Relaxed structures: I41/amd Sn(100) on Pm-3m NiAl(110)

4 cells of Sn(100) on 6 of NiAl(110), with [010] along [001]; the film is strained by −2.1% and −4.9% in the plane and +2.3% along its normal. The learned potential PET-MAD placed the film on the substrate, for up to three pairs of terminations. DFT then relaxed up to 6 Å on each side of the interface, with the rest of the substrate held and the rest of the film rigid, and the same atoms of each slab alone.

The interface (Al36Ni36Sn32), relaxed in r2SCAN+rVV10:
104
Lattice="5.7145 0 0 0 12.1223 0 0 0 35.84" pbc="T T F"
Al 1.428 0.004 7.095
Al 4.285 0.004 7.095
Al 1.428 4.044 7.095
Al 4.285 4.044 7.095
Al 1.428 8.085 7.095
Al 4.285 8.085 7.095
Ni 0 2.023 7.233
Ni 2.857 2.023 7.233
Ni 0 6.063 7.233
Ni 2.857 6.063 7.233
Ni 0 10.104 7.233
Ni 2.857 10.104 7.233
Ni 2.856 0 9.209
Ni 5.714 0 9.209
Al 1.428 2.02 9.155
Al 4.285 2.02 9.155
Ni 2.856 4.04 9.209
Ni 5.714 4.04 9.209
Al 1.428 6.061 9.155
Al 4.285 6.061 9.155
Ni 2.856 8.081 9.209
Ni 5.714 8.081 9.209
Al 1.428 10.102 9.155
Al 4.285 10.102 9.155
Al 1.428 0 11.187
Al 4.285 0 11.187
Ni 0 2.02 11.178
Ni 2.857 2.02 11.178
Al 1.428 4.041 11.187
Al 4.285 4.041 11.187
Ni 0 6.061 11.178
Ni 2.857 6.061 11.178
Al 1.428 8.082 11.187
Al 4.285 8.082 11.187
Ni 0 10.102 11.178
Ni 2.857 10.102 11.178
Ni 2.857 0.008 13.214
Al 1.429 2.021 13.206
Al 4.284 2.021 13.206
Ni -0.001 4.03 13.211
Ni 2.857 4.056 13.216
Al 1.419 6.061 13.206
Al 4.295 6.061 13.207
Ni -0.001 8.104 13.199
Ni 2.857 8.062 13.2
Al 1.436 10.105 13.207
Al 4.278 10.105 13.207
Ni -0.001 12.114 13.217
Al 1.468 0.002 15.238
Al 4.245 0.002 15.238
Ni 5.714 1.981 15.228
Ni 2.857 2.064 15.233
Al 1.393 4.043 15.235
Al 4.321 4.043 15.235
Ni 2.856 6.049 15.213
Al 1.422 8.084 15.21
Al 4.29 8.084 15.21
Ni 5.714 10.128 15.217
Ni 5.714 6.079 15.261
Ni 2.857 10.08 15.255
Ni 2.856 4.054 17.117
Ni 5.713 12.119 17.111
Ni 2.856 8.06 17.151
Ni 5.713 8.108 17.178
Ni 2.856 0.011 17.346
Al 1.425 2.024 17.253
Al 4.287 2.024 17.253
Ni 5.713 4.034 17.319
Al 1.444 6.067 17.26
Al 4.268 6.067 17.26
Al 1.415 10.103 17.262
Al 4.298 10.102 17.262
Sn 2.852 4.436 19.658
Sn 2.85 7.487 19.724
Sn 5.707 11.848 19.652
Sn 2.852 1.391 19.828
Sn 5.71 2.77 19.813
Sn 5.707 8.803 19.751
Sn 5.709 5.768 19.864
Sn 2.85 10.525 19.867
Sn 2.849 4.225 22.84
Sn 2.85 7.243 22.828
Sn 5.708 9.054 22.831
Sn 5.707 12.074 22.839
Sn 2.85 1.197 22.867
Sn 5.707 2.978 22.857
Sn 5.708 6.023 22.883
Sn 2.85 10.272 22.884
Sn 2.855 1.582 25.868
Sn 5.705 2.586 25.862
Sn 2.855 4.613 25.868
Sn 5.705 5.617 25.862
Sn 2.855 7.644 25.868
Sn 5.705 8.647 25.862
Sn 2.855 10.674 25.868
Sn 5.705 11.678 25.862
Sn 5.704 0.046 28.837
Sn 5.704 3.076 28.837
Sn 5.704 6.107 28.837
Sn 5.704 9.137 28.837
Sn 2.848 1.121 28.85
Sn 2.848 4.151 28.85
Sn 2.848 7.182 28.85
Sn 2.848 10.212 28.85

The strained slab of I41/amd Sn(100) alone (Sn32), relaxed in r2SCAN+rVV10:
32
Lattice="5.7145 0 0 0 12.1223 0 0 0 22.4" pbc="T T F"
Sn 5.698 5.521 6.634
Sn 5.698 11.582 6.63
Sn 2.842 1.685 6.692
Sn 2.842 7.744 6.73
Sn 5.699 2.496 6.826
Sn 2.841 4.709 6.813
Sn 5.699 8.557 6.8
Sn 2.841 10.772 6.827
Sn 2.842 1.617 9.638
Sn 5.7 5.581 9.595
Sn 5.7 11.643 9.591
Sn 5.7 2.553 9.745
Sn 2.843 4.646 9.74
Sn 2.842 7.676 9.666
Sn 5.7 8.614 9.726
Sn 2.843 10.708 9.749
Sn 2.853 1.583 12.702
Sn 5.703 2.587 12.696
Sn 2.853 4.614 12.702
Sn 5.703 5.618 12.696
Sn 2.853 7.644 12.702
Sn 5.703 8.648 12.696
Sn 2.853 10.675 12.702
Sn 5.703 11.679 12.696
Sn 5.702 0.047 15.671
Sn 2.846 1.121 15.684
Sn 5.702 3.077 15.671
Sn 2.846 4.152 15.684
Sn 5.702 6.108 15.671
Sn 2.846 7.183 15.684
Sn 5.702 9.138 15.671
Sn 2.846 10.213 15.684
